Relaxed structures from a DFT study of gaseous InMe(OAc); name: (acetato)(methyl)indium

They can include metastable forms and fragments. An ion may have rearranged or come apart. Learned potentials proposed many of the starting structures.

The neutral form of InMe(OAc) (3 C, 6 H, 1 In and 2 O atoms, doublet), relaxed in ωB97X-D3(BJ):
12
pbc="F F F"
In -0.68 0.928 1.495
C -0.056 2.751 0.472
H -0.906 3.422 0.358
H 0.324 2.448 -0.505
H 0.729 3.241 1.048
O 0.747 -0.705 0.881
C -0.094 -1.147 0.041
C 0.237 -2.358 -0.787
O -1.223 -0.584 -0.087
H -0.111 -3.242 -0.246
H 1.314 -2.44 -0.925
H -0.281 -2.314 -1.744

The cation of InMe(OAc) (3 C, 6 H, 1 In and 2 O atoms, charge +1, singlet), relaxed in ωB97X-D3(BJ):
12
pbc="F F F"
In 0.517 0.919 0.43
C 1.435 2.623 1.212
H 1.579 2.472 2.281
H 0.776 3.471 1.029
H 2.387 2.761 0.703
O -0.728 -0.757 0.729
C -0.578 -1.107 -0.495
C -1.252 -2.303 -1.057
O 0.169 -0.353 -1.214
H -1.477 -3.017 -0.269
H -0.638 -2.743 -1.841
H -2.191 -1.968 -1.508

The anion of InMe(OAc) (3 C, 6 H, 1 In and 2 O atoms, charge -1, singlet), relaxed in ωB97X-D3(BJ):
12
pbc="F F F"
In -0.558 1.353 1.882
C -0.002 2.533 0.026
H -0.584 3.461 -0.063
H -0.164 1.928 -0.874
H 1.061 2.806 0.068
O 0.865 -0.533 0.962
C -0.112 -1.034 0.348
C 0.144 -2.271 -0.512
O -1.281 -0.57 0.374
H -0.756 -2.884 -0.579
H 0.978 -2.85 -0.112
H 0.409 -1.938 -1.52
